Relaxed surfaces of CdBiSb (P1)

Miller indices refer to the conventional cell with roughly a = 4.3 Å, b = 6.6 Å, c = 7.0 Å, alpha = 103.8°, beta = 107.7°, gamma = 90.8°. A slab's termination, or an adsorbate's site, needn't be the most stable one. Unless it was free, the lattice is the bulk crystal's, which may come from another functional.

A (010) slab (6 Bi, 6 Cd and 6 Sb atoms), relaxed in r2SCAN+rVV10 with the first 6 atoms held:
18
Lattice="4.2481 0 0 2.0522 6.5472 0 0 0 31.2482" pbc="T T F"
Cd 4.224 2.318 13.462
Sb 2.147 0.385 14.203
Bi 2 4.637 14.536
Cd 4.242 3.204 16.639
Sb 2.156 1.134 16.965
Bi 2.044 5.519 17.786
Sb 4.156 5.28 7.732
Cd 4.139 0.753 7.761
Bi 1.876 2.983 8.189
Sb 4.154 5.966 10.529
Cd 4.188 1.522 10.627
Bi 1.998 3.774 11.32
Cd 4.156 4.112 19.787
Sb 2.037 2.129 20.5
Bi 6.199 6.441 20.95
Cd 4.089 4.819 22.916
Sb 2.003 2.626 23.323
Bi 4.103 0.512 24.032
